Relaxed structures: amorphous Si0.7Hf0.3O1.71N0.19 on 4H-SiC

The learned potential PET-MAD made the insulator by melting and quenching. DFT then relaxed each cell, the stacks only partly.

A periodic stack with two interfaces, and hydrogen caps where the channel is cut (C120H24Hf11N8O72Si145), relaxed in r2SCAN:
380
Lattice="9.2284 5.328 0 -9.2284 5.328 0 0 0 45.8103" pbc="T T T"
Si 1.567 2.672 0.038
Si -3.085 5.299 0.03
Si 6.078 5.312 0.021
Si -1.574 2.683 0.097
Si 4.587 7.992 0.056
C -7.731 4.488 0.539
C -0.016 1.816 0.618
C -1.536 4.446 0.604
C 1.542 4.433 0.644
C 4.574 4.403 0.597
C 7.652 4.463 0.612
C -3.076 7.083 0.63
C -0.012 7.118 0.569
C 3.034 7.133 0.623
C -4.638 4.433 0.666
C -6.154 7.092 0.654
C 6.138 7.089 0.662
Si -0.003 1.785 2.526
Si -7.698 4.448 2.483
Si -4.622 4.438 2.528
Si -1.534 4.445 2.507
Si 1.544 4.441 2.509
Si 4.603 4.425 2.503
Si 7.684 4.444 2.51
Si -6.147 7.103 2.522
Si -3.075 7.097 2.512
Si 0.001 7.104 2.473
Si 3.062 7.112 2.506
Si 6.151 7.098 2.538
C -1.538 0.888 3.142
C 1.538 0.888 3.142
C -6.152 3.552 3.142
C -3.076 3.552 3.142
C 0 3.552 3.142
C 3.076 3.552 3.142
C 6.152 3.552 3.142
C -4.614 6.216 3.142
C -1.538 6.216 3.142
C 1.538 6.216 3.142
C 4.614 6.216 3.142
C 0 8.88 3.142
Si -1.538 0.888 5.036
Si 1.538 0.888 5.036
Si -6.152 3.552 5.036
Si -3.076 3.552 5.036
Si 0 3.552 5.036
Si 3.076 3.552 5.036
Si 6.152 3.552 5.036
Si -4.614 6.216 5.036
Si -1.538 6.216 5.036
Si 1.538 6.216 5.036
Si 4.614 6.216 5.036
Si 0 8.88 5.036
C -3.076 1.776 5.666
C 0 1.776 5.666
C 3.076 1.776 5.666
C -7.69 4.44 5.666
C -4.614 4.44 5.666
C -1.538 4.44 5.666
C 1.538 4.44 5.666
C 4.614 4.44 5.666
C 7.69 4.44 5.666
C -3.076 7.104 5.666
C 0 7.104 5.666
C 3.076 7.104 5.666
Si -3.076 1.776 7.554
Si 0 1.776 7.554
Si 3.076 1.776 7.554
Si -7.69 4.44 7.554
Si -4.614 4.44 7.554
Si -1.538 4.44 7.554
Si 1.538 4.44 7.554
Si 4.614 4.44 7.554
Si 7.69 4.44 7.554
Si -3.076 7.104 7.554
Si 0 7.104 7.554
Si 3.076 7.104 7.554
C 0 0 8.178
C -4.614 2.664 8.178
C -1.538 2.664 8.178
C 1.538 2.664 8.178
C 4.614 2.664 8.178
C -6.152 5.328 8.178
C -3.076 5.328 8.178
C 0 5.328 8.178
C 3.076 5.328 8.178
C 6.152 5.328 8.178
C -1.538 7.992 8.178
C 1.538 7.992 8.178
Si 0 0 10.071
Si -4.614 2.664 10.071
Si -1.538 2.664 10.071
Si 1.538 2.664 10.071
Si 4.614 2.664 10.071
Si -6.152 5.328 10.071
Si -3.076 5.328 10.071
Si 0 5.328 10.071
Si 3.076 5.328 10.071
Si 6.152 5.328 10.071
Si -1.538 7.992 10.071
Si 1.538 7.992 10.071
C -3.076 1.776 10.702
C 0 1.776 10.702
C 3.076 1.776 10.702
C -7.69 4.44 10.702
C -4.614 4.44 10.702
C -1.538 4.44 10.702
C 1.538 4.44 10.702
C 4.614 4.44 10.702
C 7.69 4.44 10.702
C -3.076 7.104 10.702
C 0 7.104 10.702
C 3.076 7.104 10.702
H -3.076 1.776 11.772
H 0 1.776 11.772
H 3.076 1.776 11.772
H -7.69 4.44 11.772
H -4.614 4.44 11.772
H -1.538 4.44 11.772
H 1.538 4.44 11.772
H 4.614 4.44 11.772
H 7.69 4.44 11.772
H -3.076 7.104 11.772
H 0 7.104 11.772
H 3.076 7.104 11.772
H -3.076 1.776 15.632
H 0 1.776 15.632
H 3.076 1.776 15.632
H -7.69 4.44 15.632
H -4.614 4.44 15.632
H -1.538 4.44 15.632
H 1.538 4.44 15.632
H 4.614 4.44 15.632
H 7.69 4.44 15.632
H -3.076 7.104 15.632
H 0 7.104 15.632
H 3.076 7.104 15.632
C -3.076 1.776 16.702
C 0 1.776 16.702
C 3.076 1.776 16.702
C -7.69 4.44 16.702
C -4.614 4.44 16.702
C -1.538 4.44 16.702
C 1.538 4.44 16.702
C 4.614 4.44 16.702
C 7.69 4.44 16.702
C -3.076 7.104 16.702
C 0 7.104 16.702
C 3.076 7.104 16.702
Si 0 0 17.333
Si -4.614 2.664 17.333
Si -1.538 2.664 17.333
Si 1.538 2.664 17.333
Si 4.614 2.664 17.333
Si -6.152 5.328 17.333
Si -3.076 5.328 17.333
Si 0 5.328 17.333
Si 3.076 5.328 17.333
Si 6.152 5.328 17.333
Si -1.538 7.992 17.333
Si 1.538 7.992 17.333
C 0 0 19.227
C -4.614 2.664 19.227
C -1.538 2.664 19.227
C 1.538 2.664 19.227
C 4.614 2.664 19.227
C -6.152 5.328 19.227
C -3.076 5.328 19.227
C 0 5.328 19.227
C 3.076 5.328 19.227
C 6.152 5.328 19.227
C -1.538 7.992 19.227
C 1.538 7.992 19.227
Si -3.076 1.776 19.85
Si 0 1.776 19.85
Si 3.076 1.776 19.85
Si -7.69 4.44 19.85
Si -4.614 4.44 19.85
Si -1.538 4.44 19.85
Si 1.538 4.44 19.85
Si 4.614 4.44 19.85
Si 7.69 4.44 19.85
Si -3.076 7.104 19.85
Si 0 7.104 19.85
Si 3.076 7.104 19.85
C -3.076 1.776 21.738
C 0 1.776 21.738
C 3.076 1.776 21.738
C -7.69 4.44 21.738
C -4.614 4.44 21.738
C -1.538 4.44 21.738
C 1.538 4.44 21.738
C 4.614 4.44 21.738
C 7.69 4.44 21.738
C -3.076 7.104 21.738
C 0 7.104 21.738
C 3.076 7.104 21.738
Si -1.538 0.888 22.369
Si 1.538 0.888 22.369
Si -6.152 3.552 22.369
Si -3.076 3.552 22.369
Si 0 3.552 22.369
Si 3.076 3.552 22.369
Si 6.152 3.552 22.369
Si -4.614 6.216 22.369
Si -1.538 6.216 22.369
Si 1.538 6.216 22.369
Si 4.614 6.216 22.369
Si 0 8.88 22.369
C -1.538 0.888 24.262
C 1.538 0.888 24.262
C -6.152 3.552 24.262
C -3.076 3.552 24.262
C 0 3.552 24.262
C 3.076 3.552 24.262
C 6.152 3.552 24.262
C -4.614 6.216 24.262
C -1.538 6.216 24.262
C 1.538 6.216 24.262
C 4.614 6.216 24.262
C 0 8.88 24.262
Si 0 1.778 24.848
Si -3.081 1.783 24.908
Si 3.078 1.777 24.891
Si -7.68 4.434 24.892
Si -4.605 4.441 24.886
Si -1.53 4.433 24.863
Si 1.547 4.432 24.923
Si 4.614 4.443 24.893
Si -3.075 7.098 24.904
Si -0.005 7.104 24.908
Si 3.084 7.104 24.92
Si -1.544 9.758 24.866
C 0.006 1.754 26.699
C -1.49 4.415 26.714
C -1.546 9.745 26.719
C -3.078 1.798 26.833
C -7.657 4.429 26.804
C 4.623 4.448 26.768
C -4.573 4.452 26.766
C -6.142 7.103 26.804
C -3.075 7.079 26.812
C -0.006 7.103 26.817
C 3.096 7.11 26.831
C 1.571 4.411 26.879
Si -0.017 10.623 27.261
Si -1.498 2.648 27.372
Si 1.517 2.585 27.401
Si 4.625 2.684 27.392
Si -6.095 5.328 27.392
Si -2.995 5.285 27.384
Si 0.016 5.318 27.398
Si 6.166 5.332 27.378
Si -1.561 8.002 27.448
Si 1.538 7.971 27.431
Si -4.611 2.718 27.475
Si 3.125 5.34 27.499
O 9.053 5.423 28.872
O 4.586 2.802 29.044
O -2.708 5.039 29.006
O -0.127 5.224 29.033
O 6.169 5.291 28.995
O -5.887 5.381 29.047
O 1.475 7.931 29.042
O 1.386 2.144 29.082
N -1.231 2.708 29.126
O -4.66 3.028 29.108
O 3.236 5.425 29.109
O -1.78 8.125 29.064
Si -0.115 1.504 29.663
Si -1.355 4.357 29.679
Si -5.189 4.257 30.078
Hf 6.137 3.77 30.206
Hf 3.103 2.251 30.545
Si 1.681 7.975 30.648
Si 3.099 5.236 30.772
O -6.379 3.695 30.99
O -4.27 5.051 31.112
O -0.169 0.893 31.158
N 2.337 3.827 31.164
O 2.211 6.561 31.21
O 0.331 8.683 31.235
O -1.221 4.396 31.265
O 4.681 5.036 31.363
O -4.183 7.8 31.563
Si -0.282 10.045 31.896
O 7.316 4.357 31.972
O -6.635 6.386 32.033
Hf -4.334 6.056 32.85
Si -1.207 4.448 32.871
Hf 5.413 3.898 33.207
O -8.603 4.982 33.231
O -2.697 4.992 33.357
Si -7.19 5.79 33.457
O -0.934 3.053 33.626
O -0.292 5.609 33.577
O -2.759 7.483 33.755
O -5.778 5.096 33.903
O 4.071 2.564 34.006
O 4.829 5.478 34.225
O 1.708 1.622 34.567
Hf -1.596 6.352 34.853
Si 2.98 2.423 35.232
O 6.71 4.377 35.369
Hf -1.328 2.98 35.568
O 2.611 3.968 35.551
Si 5.583 5.67 35.64
O 0.077 8.391 35.577
O -2.741 1.653 35.787
O -2.076 4.737 35.862
O 1.954 6.568 36.126
Si -1.314 9.01 36.265
O -5.644 6.833 36.442
Si 2.748 5.202 36.601
O -1.914 7.508 36.707
Si 1.32 7.961 36.711
O 2.447 9.126 36.837
O 0.138 3.039 36.857
N 4.428 5.534 36.914
O -0.883 10.122 37.331
Hf -5.848 5.297 37.706
O 2.006 4.674 37.935
Si 0.522 4.009 38.119
O 0.525 7.754 38.106
O -0.56 5.187 38.198
Si 4.864 5.911 38.562
O 6.481 6.122 38.591
O -7.244 5.992 38.687
Hf -1.251 6.965 38.651
Si 7.641 4.991 38.817
O 4.156 7.248 39.118
N -2.236 8.812 39.215
O 0.546 3.131 39.463
O 4.527 4.649 39.521
O -4.732 4.779 39.491
O -4.582 7.377 39.647
O 8.702 5.546 39.865
Si 5.477 3.431 40.002
O -2.411 6.07 40.059
Hf 0.976 1.407 40.16
Si -3.987 6.009 40.336
Hf 4.263 8.165 40.87
O 5.802 3.431 41.596
O 2.292 1.576 41.684
O 2.604 8.85 41.659
O -3.291 3.448 41.863
O -4.444 5.963 41.895
O 4.446 6.465 41.893
O -0.064 8.861 42.006
O 1.412 6.628 42.069
O 0.026 2.284 42.228
O 1.915 4.137 42.164
O 7.276 5.981 42.18
Si 1.339 8.194 42.461
Si 1.609 2.657 42.644
Hf -1.879 9.339 42.629
Si -1.014 1.47 43.137
Si 1.557 5.408 43.143
Si -3.241 3.538 43.452
Si -4.572 6.087 43.488
Si 4.503 6.254 43.475
O -1.769 2.67 44.102
N -3.249 5.117 44.107
N 0.215 5.191 44.068
N 3.073 5.545 44.083
N 4.777 7.86 44.143
O 1.509 8.255 44.098
O -0.382 0.337 44.159
O 1.674 2.471 44.234
O 5.81 5.344 44.156
O -5.925 5.414 44.152
O -4.55 7.594 44.151
O -1.714 8.187 44.203
Si 0.035 5.318 45.688
Si 1.5 8.035 45.72
Si -0.073 0.063 45.802
Si -6.147 5.339 45.791
Si 3.03 5.348 45.8
Si -4.616 7.928 45.79
Si -1.563 8.001 45.799

A periodic stack with two interfaces, and hydrogen caps where the channel is cut (C120H24Hf11N8O72Si145), relaxed in r2SCAN:
380
Lattice="9.2284 5.328 0 -9.2284 5.328 0 0 0 46.4182" pbc="T T T"
Si -4.612 2.693 0.013
Si -1.535 2.672 0.011
Si -0.012 5.381 -0.004
Si -1.56 8.008 0.092
Si 1.479 7.992 0.084
Si -0.026 10.635 0.121
C 1.534 4.443 0.533
C -6.19 7.078 0.533
C -3.087 1.784 0.613
C -4.595 4.47 0.605
C -1.553 4.467 0.559
C 4.602 4.474 0.566
C -3.124 7.124 0.59
C 3.062 7.129 0.611
C -0.014 1.776 0.687
C 7.655 4.438 0.7
C -0.033 7.106 0.733
C 1.527 9.768 0.654
Si 0.001 1.778 2.534
Si -7.688 4.441 2.53
Si -4.606 4.45 2.496
Si -1.544 4.446 2.486
Si 1.538 4.44 2.472
Si 7.68 4.439 2.548
Si 4.615 4.45 2.489
Si -6.162 7.093 2.479
Si -3.088 7.103 2.5
Si 3.074 7.105 2.503
Si 6.151 7.103 2.506
Si -0.005 7.101 2.56
C -1.538 0.888 3.142
C 1.538 0.888 3.142
C -6.152 3.552 3.142
C -3.076 3.552 3.142
C 0 3.552 3.142
C 3.076 3.552 3.142
C 6.152 3.552 3.142
C -4.614 6.216 3.142
C -1.538 6.216 3.142
C 1.538 6.216 3.142
C 4.614 6.216 3.142
C 0 8.88 3.142
Si -1.538 0.888 5.036
Si 1.538 0.888 5.036
Si -6.152 3.552 5.036
Si -3.076 3.552 5.036
Si 0 3.552 5.036
Si 3.076 3.552 5.036
Si 6.152 3.552 5.036
Si -4.614 6.216 5.036
Si -1.538 6.216 5.036
Si 1.538 6.216 5.036
Si 4.614 6.216 5.036
Si 0 8.88 5.036
C -3.076 1.776 5.666
C 0 1.776 5.666
C 3.076 1.776 5.666
C -7.69 4.44 5.666
C -4.614 4.44 5.666
C -1.538 4.44 5.666
C 1.538 4.44 5.666
C 4.614 4.44 5.666
C 7.69 4.44 5.666
C -3.076 7.104 5.666
C 0 7.104 5.666
C 3.076 7.104 5.666
Si -3.076 1.776 7.554
Si 0 1.776 7.554
Si 3.076 1.776 7.554
Si -7.69 4.44 7.554
Si -4.614 4.44 7.554
Si -1.538 4.44 7.554
Si 1.538 4.44 7.554
Si 4.614 4.44 7.554
Si 7.69 4.44 7.554
Si -3.076 7.104 7.554
Si 0 7.104 7.554
Si 3.076 7.104 7.554
C 0 0 8.178
C -4.614 2.664 8.178
C -1.538 2.664 8.178
C 1.538 2.664 8.178
C 4.614 2.664 8.178
C -6.152 5.328 8.178
C -3.076 5.328 8.178
C 0 5.328 8.178
C 3.076 5.328 8.178
C 6.152 5.328 8.178
C -1.538 7.992 8.178
C 1.538 7.992 8.178
Si 0 0 10.071
Si -4.614 2.664 10.071
Si -1.538 2.664 10.071
Si 1.538 2.664 10.071
Si 4.614 2.664 10.071
Si -6.152 5.328 10.071
Si -3.076 5.328 10.071
Si 0 5.328 10.071
Si 3.076 5.328 10.071
Si 6.152 5.328 10.071
Si -1.538 7.992 10.071
Si 1.538 7.992 10.071
C -3.076 1.776 10.702
C 0 1.776 10.702
C 3.076 1.776 10.702
C -7.69 4.44 10.702
C -4.614 4.44 10.702
C -1.538 4.44 10.702
C 1.538 4.44 10.702
C 4.614 4.44 10.702
C 7.69 4.44 10.702
C -3.076 7.104 10.702
C 0 7.104 10.702
C 3.076 7.104 10.702
H -3.076 1.776 11.772
H 0 1.776 11.772
H 3.076 1.776 11.772
H -7.69 4.44 11.772
H -4.614 4.44 11.772
H -1.538 4.44 11.772
H 1.538 4.44 11.772
H 4.614 4.44 11.772
H 7.69 4.44 11.772
H -3.076 7.104 11.772
H 0 7.104 11.772
H 3.076 7.104 11.772
H -3.076 1.776 15.632
H 0 1.776 15.632
H 3.076 1.776 15.632
H -7.69 4.44 15.632
H -4.614 4.44 15.632
H -1.538 4.44 15.632
H 1.538 4.44 15.632
H 4.614 4.44 15.632
H 7.69 4.44 15.632
H -3.076 7.104 15.632
H 0 7.104 15.632
H 3.076 7.104 15.632
C -3.076 1.776 16.702
C 0 1.776 16.702
C 3.076 1.776 16.702
C -7.69 4.44 16.702
C -4.614 4.44 16.702
C -1.538 4.44 16.702
C 1.538 4.44 16.702
C 4.614 4.44 16.702
C 7.69 4.44 16.702
C -3.076 7.104 16.702
C 0 7.104 16.702
C 3.076 7.104 16.702
Si 0 0 17.333
Si -4.614 2.664 17.333
Si -1.538 2.664 17.333
Si 1.538 2.664 17.333
Si 4.614 2.664 17.333
Si -6.152 5.328 17.333
Si -3.076 5.328 17.333
Si 0 5.328 17.333
Si 3.076 5.328 17.333
Si 6.152 5.328 17.333
Si -1.538 7.992 17.333
Si 1.538 7.992 17.333
C 0 0 19.227
C -4.614 2.664 19.227
C -1.538 2.664 19.227
C 1.538 2.664 19.227
C 4.614 2.664 19.227
C -6.152 5.328 19.227
C -3.076 5.328 19.227
C 0 5.328 19.227
C 3.076 5.328 19.227
C 6.152 5.328 19.227
C -1.538 7.992 19.227
C 1.538 7.992 19.227
Si -3.076 1.776 19.85
Si 0 1.776 19.85
Si 3.076 1.776 19.85
Si -7.69 4.44 19.85
Si -4.614 4.44 19.85
Si -1.538 4.44 19.85
Si 1.538 4.44 19.85
Si 4.614 4.44 19.85
Si 7.69 4.44 19.85
Si -3.076 7.104 19.85
Si 0 7.104 19.85
Si 3.076 7.104 19.85
C -3.076 1.776 21.738
C 0 1.776 21.738
C 3.076 1.776 21.738
C -7.69 4.44 21.738
C -4.614 4.44 21.738
C -1.538 4.44 21.738
C 1.538 4.44 21.738
C 4.614 4.44 21.738
C 7.69 4.44 21.738
C -3.076 7.104 21.738
C 0 7.104 21.738
C 3.076 7.104 21.738
Si -1.538 0.888 22.369
Si 1.538 0.888 22.369
Si -6.152 3.552 22.369
Si -3.076 3.552 22.369
Si 0 3.552 22.369
Si 3.076 3.552 22.369
Si 6.152 3.552 22.369
Si -4.614 6.216 22.369
Si -1.538 6.216 22.369
Si 1.538 6.216 22.369
Si 4.614 6.216 22.369
Si 0 8.88 22.369
C -1.538 0.888 24.262
C 1.538 0.888 24.262
C -6.152 3.552 24.262
C -3.076 3.552 24.262
C 0 3.552 24.262
C 3.076 3.552 24.262
C 6.152 3.552 24.262
C -4.614 6.216 24.262
C -1.538 6.216 24.262
C 1.538 6.216 24.262
C 4.614 6.216 24.262
C 0 8.88 24.262
Si 0.011 1.775 24.84
Si -1.539 4.442 24.828
Si -4.61 4.443 24.919
Si 1.562 4.444 24.919
Si 4.613 4.428 24.925
Si -6.147 7.088 24.897
Si -3.086 7.116 24.901
Si -0.001 7.097 24.913
Si 3.092 7.107 24.945
Si 6.146 7.099 24.854
Si -1.538 9.76 24.869
Si 1.534 9.756 24.902
C -1.525 4.426 26.706
C -1.527 9.767 26.707
C 0.034 1.782 26.75
C -4.564 4.449 26.837
C 1.606 4.431 26.837
C 4.622 4.409 26.836
C -6.151 7.032 26.77
C -3.086 7.133 26.787
C -0.006 7.056 26.814
C 6.164 7.088 26.764
C 1.528 9.729 26.788
C 3.144 7.115 26.889
Si -1.519 2.65 27.037
Si 1.585 2.628 27.395
Si 0.031 5.252 27.389
Si 6.18 5.299 27.391
Si -3.01 5.38 27.382
Si 1.537 7.947 27.445
Si -1.539 8.019 27.414
Si -0.012 10.647 27.36
Si -4.513 2.701 27.524
Si -6.161 5.238 27.45
Si -4.657 7.939 27.457
Si 3.151 5.338 27.55
O -2.622 5.557 28.942
O -0.166 0.15 28.951
O 1.653 2.437 29.007
O -0.099 4.887 28.971
O 6.248 5.399 28.992
O -1.569 8.246 29.015
O -4.129 2.78 29.128
O -6.24 4.939 29.051
O -4.937 7.8 29.091
O 1.486 7.809 29.051
O 3.303 5.368 29.191
Si 2.923 2.359 30.027
Si -1.378 5.191 29.968
Hf 7.721 4.607 30.079
Si -3.596 3.384 30.576
O -1.986 3.74 30.572
Si -5.935 4.919 30.685
O -4.312 4.825 30.804
Si 3.357 5.084 30.827
Hf 1.105 7.629 30.944
O 2.796 3.586 31.028
O -6.385 6.434 31.04
N -0.825 6.378 30.995
O 0.208 9.486 31.161
O 4.864 4.965 31.491
N 2.301 6.067 31.692
N 2.726 9.018 31.719
O -4.121 2.431 31.802
O 7.387 5.772 31.838
Si 6.111 4.914 32.522
N -2.133 8.817 32.565
Hf -1.484 6.808 32.819
Si 3.877 8.34 32.809
Hf -0.373 9.82 33.016
O 0.4 7.717 33.134
O -0.278 5.074 33.595
Hf 1.662 5.967 33.591
O -3.196 6.212 33.575
O -4.453 3.912 33.853
O 3.079 7.418 33.944
O -0.319 1.163 34.039
O 5.818 5.491 34.019
O 1.974 3.766 34.141
Hf -0.101 3.229 34.342
O -2.134 2.851 34.85
O -0.955 9.59 35.136
Si -3.6 3.595 35.198
Si -3.029 6.414 35.153
O -1.471 7.016 35.237
Hf 7.244 6.087 35.266
O 2.334 5.621 35.642
Si 2.132 4.002 35.808
O -4.022 7.493 35.779
O -3.177 4.992 35.902
O 0.903 8.021 36.05
O -4.455 2.611 36.132
Si -0.693 8.238 36.064
O 0.611 3.483 36.154
Hf 2.818 7.494 36.398
O 3.23 3.36 36.783
O 7.219 6.282 37.163
Si -4.87 7.548 37.164
O -5.631 6.138 37.394
O -1.431 8.376 37.464
O 2.71 6.527 38.07
O 2.887 8.983 38.193
O -3.832 7.895 38.36
O -2.238 3.244 38.531
Si -2.029 1.661 38.638
Si -5.936 5.221 38.738
Si -2.222 7.719 38.772
N -1.639 6.179 39.215
Si 2.595 7.655 39.239
O -0.549 1.385 39.298
O -4.543 5.038 39.517
O 6.052 6.245 39.519
N -7.153 5.856 39.628
Si 0.945 1.611 39.74
O 1.145 7.76 39.877
Hf -2.73 4.576 39.96
O -1.717 8.549 40.094
O 1.225 3.086 40.31
O 3.797 7.475 40.286
Hf -0.511 7.112 40.749
Si 5.316 7.01 40.767
O -2.997 2.929 41.144
O 1.65 5.543 41.461
Si 1.602 3.934 41.661
O -2.168 5.514 41.891
O 4.965 6.037 42.023
N 3.08 3.642 42.411
O 0.297 3.679 42.606
O -4.028 7.09 42.634
O -0.157 7.409 42.678
O -4.51 4.579 42.772
Hf 3.159 6.093 42.776
O -0.578 1.22 42.858
O 2.916 8.047 42.927
Si -3.314 5.636 43.019
Si 4.13 2.754 43.227
Si -0.033 2.588 43.709
Si -5.461 3.767 43.787
Si 7.807 6.106 44.21
Si -0.108 7.242 44.234
O -3.022 5.521 44.646
N -1.411 2.459 44.733
O 1.289 2.529 44.713
O -6.164 4.936 44.741
O 6.421 5.407 44.731
O 3.125 5.523 44.691
O -4.585 2.819 44.806
O 4.397 2.837 44.781
O -0.045 5.676 44.788
O 9.021 5.266 44.927
O -1.436 7.941 44.882
O 1.217 7.944 44.894
Si -3.078 5.373 46.3
Si 3.069 5.38 46.309
Si 1.474 2.636 46.362
Si 4.561 2.697 46.411
Si -6.169 5.257 46.367
Si 6.17 5.339 46.401
